Relaxed point defects in BiNbO4 (Pnna)

Each is one defect in a periodic cell, named by the atoms that it adds and removes. Nearby atoms may have rearranged, and its site needn't be the most stable one. Unless it was free, the lattice is the bulk crystal's, which may come from another functional.

One interstitial Co atom (Bi16CoNb16O64, charge -1, atomic moments summing to 2 μB), loosely relaxed in r2SCAN:
97
Lattice="11.4203 0 0 5.7101 0 -10.0313 0 11.728 0" pbc="T T T"
O 10.698 3.522 -9.974
O 7.829 3.644 -10.018
O 16.39 3.661 -9.957
O 12.329 8.084 -9.976
O 6.632 8.124 -9.921
O 9.068 1.128 -9.614
O 14.775 1.127 -9.615
O 10.988 10.558 -9.626
O 16.747 10.587 -9.616
Bi 13.247 5.914 -9.234
Bi 7.211 0.006 -8.904
Bi 12.88 0.01 -8.915
Nb 15.155 2.899 -8.752
Co 10.812 5.109 -8.805
Nb 10.546 8.768 -8.779
Nb 16.294 8.823 -8.819
Nb 9.365 2.905 -8.685
Bi 7.102 5.874 -8.606
O 5.17 6.97 -8.03
O 14.636 4.592 -7.871
O 10.659 6.994 -7.924
O 8.99 4.719 -7.822
O 7.686 2.215 -7.598
O 13.385 2.192 -7.635
O 12.133 9.431 -7.552
O 9.228 9.456 -7.646
O 15.022 9.502 -7.621
O 6.418 9.465 -7.466
O 4.87 2.191 -7.434
O 10.512 2.191 -7.366
O 13.803 7.023 -7.26
O 6.103 4.681 -7.125
O 11.688 4.658 -7.014
O 7.972 6.977 -6.98
Bi 4.177 5.861 -6.45
Nb 13.419 8.733 -6.36
Nb 12.277 3.006 -6.301
Bi 4.312 0.003 -6.165
Nb 6.566 2.953 -6.234
Bi 9.89 5.977 -6.212
Nb 7.69 8.842 -6.243
Bi 10.081 0.071 -6.118
O 8.136 10.6 -5.456
O 13.849 10.56 -5.525
O 6.204 1.171 -5.406
O 11.913 1.165 -5.418
O 9.446 8.15 -5.169
O 3.709 8.092 -5.139
O 4.963 3.621 -5
O 7.838 3.635 -5.047
O 13.533 3.651 -5.047
O 12.284 8.108 -5.003
O 10.704 3.584 -4.861
O 6.584 8.154 -4.867
O 3.35 1.161 -4.635
O 9.078 1.164 -4.573
O 5.28 10.577 -4.623
O 11.038 10.571 -4.616
Bi 12.916 11.694 -3.954
Bi 7.202 0.027 -3.892
Nb 3.7 2.953 -3.763
Nb 4.827 8.83 -3.814
Nb 10.568 8.815 -3.772
Nb 9.432 2.962 -3.674
Bi 12.806 5.844 -3.662
Bi 7.104 5.886 -3.607
O 3.311 4.73 -2.968
O 10.933 7.037 -3.032
O 5.238 7.066 -2.899
O 8.97 4.715 -2.848
O 2.024 2.246 -2.567
O 7.673 2.209 -2.623
O 3.566 9.524 -2.609
O 9.268 9.564 -2.628
O 12.143 9.479 -2.472
O 6.401 9.556 -2.451
O 4.859 2.27 -2.439
O 10.539 2.235 -2.322
O 8.125 7.1 -2.174
O 11.911 4.665 -2.126
O 2.35 7.038 -2.145
O 6.167 4.754 -2.035
Bi 4.228 5.952 -1.395
Nb 6.554 2.931 -1.276
Bi 9.962 5.951 -1.306
Nb 2.008 8.813 -1.265
Nb 7.698 8.877 -1.301
Nb 0.884 2.964 -1.246
Bi 10.076 0.025 -1.124
Bi 4.33 11.712 -1.123
O 6.219 1.129 -0.44
O 0.505 1.169 -0.373
O 2.438 10.578 -0.445
O 8.157 10.59 -0.434
O 3.781 8.113 -0.217
O 9.51 8.212 -0.207
O 7.851 3.567 -0.074

One interstitial Co atom (Bi16CoNb16O64, atomic moments summing to 1.1 μB), loosely relaxed in r2SCAN:
97
Lattice="11.4203 0 0 5.7101 0 -10.0313 0 11.728 0" pbc="T T T"
O 16.409 3.644 -9.968
O 10.733 3.585 -9.924
O 6.613 8.113 -9.918
O 12.33 8.099 -9.932
O 14.766 1.148 -9.653
O 9.068 1.143 -9.622
O 10.987 10.561 -9.623
O 16.725 10.588 -9.599
Bi 13.211 5.963 -9.143
Bi 7.197 0.003 -8.905
Bi 12.902 0.038 -8.927
Nb 15.161 2.909 -8.76
Co 10.814 5.196 -8.797
Nb 10.541 8.794 -8.792
Nb 16.278 8.812 -8.81
Nb 9.378 2.903 -8.696
Bi 7.089 5.882 -8.6
O 5.179 6.984 -7.982
O 14.664 4.611 -7.888
O 9.021 4.716 -7.87
O 10.707 6.974 -7.945
O 13.39 2.199 -7.669
O 7.687 2.229 -7.626
O 9.236 9.444 -7.628
O 15.003 9.469 -7.6
O 12.105 9.425 -7.502
O 6.42 9.472 -7.458
O 4.867 2.187 -7.446
O 10.514 2.191 -7.375
O 13.761 6.997 -7.193
O 6.104 4.679 -7.118
O 11.749 4.663 -7.073
O 7.997 6.966 -6.98
Bi 4.184 5.854 -6.42
Nb 12.293 3.01 -6.318
Nb 13.405 8.749 -6.326
Nb 6.569 2.946 -6.245
Bi 9.897 5.995 -6.218
Nb 7.682 8.838 -6.237
Bi 4.316 11.724 -6.16
Bi 10.087 0.064 -6.134
O 13.849 10.556 -5.497
O 6.211 1.153 -5.428
O 11.925 1.155 -5.445
O 8.149 10.574 -5.432
O 9.462 8.116 -5.161
O 7.849 3.629 -5.075
O 13.559 3.653 -5.082
O 3.704 8.08 -5.124
O 4.978 3.606 -4.987
O 12.285 8.095 -4.953
O 10.722 3.587 -4.899
O 6.582 8.14 -4.866
O 3.357 1.157 -4.624
O 9.072 1.158 -4.598
O 5.284 10.574 -4.615
O 11.021 10.575 -4.601
Bi 7.194 0.017 -3.898
Bi 12.918 11.726 -3.945
Nb 3.707 2.95 -3.755
Nb 4.818 8.827 -3.804
Nb 10.578 8.832 -3.778
Nb 9.446 2.943 -3.72
Bi 12.809 5.855 -3.679
Bi 7.081 5.893 -3.611
O 3.291 4.735 -2.976
O 10.92 7.016 -2.992
O 8.98 4.717 -2.923
O 5.225 7.061 -2.896
O 7.681 2.235 -2.625
O 1.995 2.266 -2.602
O 3.564 9.52 -2.593
O 9.269 9.5 -2.612
O 12.131 9.472 -2.457
O 10.54 2.24 -2.354
O 4.836 2.278 -2.403
O 6.405 9.535 -2.445
O 6.129 4.733 -2.069
O 11.87 4.703 -2.109
O 2.343 7.038 -2.147
O 8.076 7.044 -2.106
Bi 4.213 5.939 -1.397
Bi 9.981 5.895 -1.411
Nb 6.574 2.95 -1.276
Nb 2 8.812 -1.253
Nb 7.694 8.86 -1.284
Nb 0.88 2.961 -1.244
Bi 10.078 0.018 -1.132
Bi 4.331 11.72 -1.127
O 0.511 1.167 -0.391
O 6.211 1.156 -0.43
O 2.436 10.577 -0.436
O 8.159 10.591 -0.449
O 3.766 8.108 -0.196
O 9.483 8.176 -0.171
O 7.87 3.641 -0.097
O 2.144 3.643 -0.032

One interstitial Co atom (Bi16CoNb16O64, charge +2, atomic moments summing to 1 μB), loosely relaxed in r2SCAN:
97
Lattice="11.4203 0 0 5.7101 0 -10.0313 0 11.728 0" pbc="T T T"
O 13.434 3.625 -10.025
O 6.525 8.109 -10.021
O 12.229 8.086 -10.003
O 7.585 3.571 -9.934
O 10.968 10.545 -9.66
O 9.027 1.135 -9.607
O 14.704 1.143 -9.636
O 16.709 10.558 -9.614
Bi 7.189 11.631 -8.898
Bi 12.814 11.691 -8.928
Co 6.172 2.924 -8.794
Nb 9.406 2.926 -8.792
Nb 14.952 2.923 -8.794
Nb 10.534 8.788 -8.795
Nb 16.268 8.788 -8.793
Bi 12.808 5.89 -8.662
Bi 7.181 5.953 -8.685
O 9.026 4.721 -7.99
O 14.703 4.713 -7.966
O 5.286 7.023 -7.956
O 10.967 7.038 -7.915
O 7.584 2.279 -7.654
O 13.426 2.232 -7.577
O 12.214 9.504 -7.561
O 4.898 2.254 -7.541
O 10.535 2.259 -7.458
O 6.507 9.48 -7.533
O 9.343 9.501 -7.529
O 15.084 9.493 -7.511
O 6.146 4.625 -7.26
O 11.866 4.699 -7.12
O 8.106 7.017 -7.093
O 13.837 7.026 -7.148
Bi 4.287 5.873 -6.458
Bi 9.973 5.857 -6.416
Nb 12.253 2.941 -6.258
Nb 7.708 8.8 -6.258
Nb 13.403 8.782 -6.304
Bi 4.295 11.656 -6.157
Bi 9.999 0.002 -6.149
Nb 6.53 2.961 -6.108
O 11.88 1.147 -5.452
O 13.858 10.552 -5.453
O 6.206 1.169 -5.415
O 8.135 10.564 -5.413
O 4.949 3.669 -5.057
O 3.672 8.08 -5.061
O 9.39 8.085 -5.066
O 10.653 3.625 -5.004
O 13.481 3.603 -5.005
O 7.85 3.68 -5.033
O 6.538 8.096 -4.962
O 12.247 8.09 -4.997
O 3.327 1.166 -4.665
O 9.025 1.18 -4.619
O 5.28 10.563 -4.609
O 10.986 10.558 -4.634
Bi 7.161 11.691 -3.875
Bi 12.858 11.68 -3.939
Nb 3.716 2.91 -3.787
Nb 9.427 2.942 -3.766
Nb 4.846 8.78 -3.78
Nb 10.556 8.799 -3.778
Bi 12.864 5.897 -3.681
Bi 7.139 5.902 -3.615
O 3.311 4.676 -2.948
O 9.034 4.685 -2.896
O 5.276 7.027 -2.908
O 10.988 7.019 -2.937
O 7.761 2.25 -2.569
O 12.228 9.495 -2.561
O 2.134 2.177 -2.528
O 4.934 2.222 -2.545
O 10.65 2.177 -2.49
O 3.666 9.482 -2.494
O 6.519 9.505 -2.53
O 9.37 9.487 -2.497
O 6.157 4.699 -2.111
O 11.909 4.679 -2.148
O 2.409 7.012 -2.131
O 8.134 7.021 -2.092
Nb 12.236 2.894 -1.447
Bi 4.279 5.848 -1.409
Bi 9.995 5.919 -1.395
Nb 6.546 2.913 -1.301
Nb 1.997 8.785 -1.296
Nb 7.692 8.8 -1.254
Bi 4.273 11.721 -1.14
Bi 10.009 11.698 -1.093
O 6.167 1.145 -0.447
O 8.143 10.545 -0.395
O 2.412 10.556 -0.449
O 0.443 1.221 -0.297
O 4.838 3.581 -0.088
O 10.613 3.594 -0.014
O 3.646 8.063 -0.032
O 9.384 8.075 -0.044

One interstitial Co atom (Bi16CoNb16O64, charge +4, atomic moments summing to 1 μB), loosely relaxed in r2SCAN:
97
Lattice="11.4203 0 0 5.7101 0 -10.0313 0 11.728 0" pbc="T T T"
O 12.22 8.09 -10.002
O 7.567 3.618 -9.879
O 16.363 3.61 -9.915
O 10.949 10.551 -9.655
O 9.045 1.152 -9.605
O 14.654 1.158 -9.646
O 16.722 10.615 -9.543
Bi 12.768 11.696 -8.917
Co 6.229 2.928 -8.785
Nb 9.443 2.927 -8.781
Nb 14.787 2.927 -8.781
Nb 10.527 8.79 -8.785
Nb 16.297 8.791 -8.78
Bi 7.262 11.597 -8.824
Bi 7.26 5.99 -8.737
Bi 12.77 5.89 -8.647
O 9.05 4.709 -7.972
O 5.304 6.973 -8.006
O 14.66 4.702 -7.931
O 10.955 7.037 -7.902
O 4.942 2.242 -7.661
O 7.57 2.234 -7.683
O 12.218 9.505 -7.554
O 13.443 2.21 -7.528
O 6.207 4.41 -7.537
O 6.521 9.437 -7.521
O 9.335 9.486 -7.512
O 15.111 9.459 -7.471
O 10.554 2.244 -7.446
O 11.863 4.68 -7.105
O 13.832 7.021 -7.137
O 8.082 6.964 -7.031
Bi 4.23 5.951 -6.479
Bi 9.975 5.855 -6.386
Nb 13.39 8.788 -6.288
Nb 12.214 2.948 -6.194
Nb 7.72 8.779 -6.23
Bi 4.268 11.624 -6.159
Bi 10.003 0.001 -6.122
Nb 6.521 2.936 -6.064
O 6.238 1.151 -5.457
O 11.885 1.138 -5.432
O 8.142 10.547 -5.392
O 13.87 10.528 -5.42
O 4.947 3.664 -5.123
O 10.654 3.606 -4.972
O 13.475 3.596 -4.979
O 7.856 3.676 -5.041
O 3.671 8.018 -5.05
O 9.388 8.073 -5.033
O 12.246 8.071 -4.982
O 6.536 8.087 -4.938
O 3.337 1.166 -4.65
O 9.043 1.172 -4.575
O 11.007 10.54 -4.641
O 5.283 10.551 -4.629
Bi 7.152 11.643 -3.862
Bi 12.853 11.652 -3.917
Nb 3.705 2.92 -3.807
Nb 4.842 8.772 -3.782
Nb 10.551 8.809 -3.754
Nb 9.412 2.934 -3.726
Bi 12.861 5.948 -3.673
Bi 7.148 5.933 -3.615
O 3.338 4.691 -2.977
O 9.054 4.687 -2.882
O 5.304 7.049 -2.881
O 10.997 7.037 -2.896
O 4.949 2.25 -2.568
O 7.766 2.259 -2.564
O 12.24 9.505 -2.582
O 2.151 2.19 -2.487
O 3.676 9.495 -2.495
O 6.531 9.525 -2.54
O 9.378 9.551 -2.477
O 10.66 2.178 -2.424
O 6.168 4.711 -2.112
O 11.948 4.702 -2.084
O 2.423 7.032 -2.132
O 8.155 7.048 -2.097
Nb 12.222 2.92 -1.474
Bi 4.289 5.852 -1.417
Bi 9.98 5.959 -1.367
Nb 6.512 2.91 -1.337
Nb 2.008 8.807 -1.303
Nb 7.679 8.799 -1.248
Bi 4.268 -0.001 -1.15
Bi 9.944 11.629 -1.048
O 2.38 10.613 -0.492
O 6.158 1.169 -0.442
O 8.131 10.555 -0.381
O 4.853 3.599 -0.085
O 9.402 8.117 -0.05
O 0.493 1.444 0
O 7.741 3.655 -0.018
O 3.625 8.083 -0.016
O 0.814 8.153 0.001
